Relaxed crystal structures

Na2LiSn3 (I41/amd), relaxed in r2SCAN:
{"group": "I4_1/amd", "origin": 2, "cell": {"a": 4.612, "c": 27.908}, "sites": [["Na", "8e", 0, 0.25, 0.0387], ["Li", "4a", 0, 0.75, 0.125], ["Sn", "4b", 0, 0.25, 0.375], ["Sn", "8e", 0, 0.25, 0.1944]]}

LiSn (P4/mmm), relaxed in r2SCAN:
{"group": "P4/mmm", "cell": {"a": 3.092, "c": 4.33}, "sites": [["Sn", "1a", 0, 0, 0], ["Li", "1d", 0.5, 0.5, 0.5]]}

NaSn (P4/mmm), relaxed in PBEsol:
{"group": "P4/mmm", "cell": {"a": 3.188, "c": 4.971}, "sites": [["Sn", "1a", 0, 0, 0], ["Na", "1d", 0.5, 0.5, 0.5]]}

LiMgGaSn (P4mm), relaxed in r2SCAN:
{"group": "P4mm", "cell": {"a": 3.073, "c": 8.378}, "sites": [["Sn", "1a", 0, 0, 0], ["Li", "1b", 0.5, 0.5, 0.2655], ["Ga", "1a", 0, 0, 0.4868], ["Mg", "1b", 0.5, 0.5, 0.718]]}

Li2SnGe (I4/mmm), relaxed in r2SCAN:
{"group": "I4/mmm", "cell": {"a": 4.123, "c": 8.534}, "sites": [["Sn", "2a", 0, 0, 0], ["Ge", "2b", 0, 0, 0.5], ["Li", "4d", 0, 0.5, 0.25]]}

Li2PbSn (I4/mmm), relaxed in r2SCAN:
{"group": "I4/mmm", "cell": {"a": 4.508, "c": 8.594}, "sites": [["Sn", "2a", 0, 0, 0], ["Pb", "2b", 0, 0, 0.5], ["Li", "4d", 0, 0.5, 0.25]]}

CuSn (P63/mmc), relaxed in PBEsol:
{"group": "P6_3/mmc", "cell": {"a": 4.114, "c": 4.985}, "sites": [["Cu", "2a", 0, 0, 0], ["Sn", "2c", "1/3", "2/3", 0.25]]}

LiCuSn2 (P-3m1), relaxed in r2SCAN:
{"group": "P-3m1", "cell": {"a": 4.183, "c": 5.587}, "sites": [["Cu", "1a", 0, 0, 0], ["Li", "1b", 0, 0, 0.5], ["Sn", "2d", "1/3", "2/3", 0.1924]]}

LiCuSn2 (P4/mmm), relaxed in PBEsol:
{"group": "P4/mmm", "cell": {"a": 3.112, "c": 7.982}, "sites": [["Cu", "1a", 0, 0, 0], ["Li", "1b", 0, 0, 0.5], ["Sn", "2h", 0.5, 0.5, 0.225]]}

LiMgInSn (P4mm), relaxed in PBEsol:
{"group": "P4mm", "cell": {"a": 3.168, "c": 8.533}, "sites": [["Sn", "1a", 0, 0, 0], ["Li", "1b", 0.5, 0.5, 0.243], ["In", "1a", 0, 0, 0.4834], ["Mg", "1b", 0.5, 0.5, 0.7387]]}

Li4MgInSn4 (P4/mmm), relaxed in r2SCAN:
{"group": "P4/mmm", "cell": {"a": 3.142, "c": 21.45}, "sites": [["In", "1a", 0, 0, 0], ["Li", "2h", 0.5, 0.5, 0.0988], ["Sn", "2g", 0, 0, 0.1949], ["Li", "2h", 0.5, 0.5, 0.2935], ["Sn", "2g", 0, 0, 0.3955], ["Mg", "1d", 0.5, 0.5, 0.5]]}

Li3PbSn2 (P4/mmm), relaxed in r2SCAN:
{"group": "P4/mmm", "cell": {"a": 3.156, "c": 12.915}, "sites": [["Pb", "1a", 0, 0, 0], ["Li", "2h", 0.5, 0.5, 0.174], ["Sn", "2g", 0, 0, 0.3349], ["Li", "1d", 0.5, 0.5, 0.5]]}
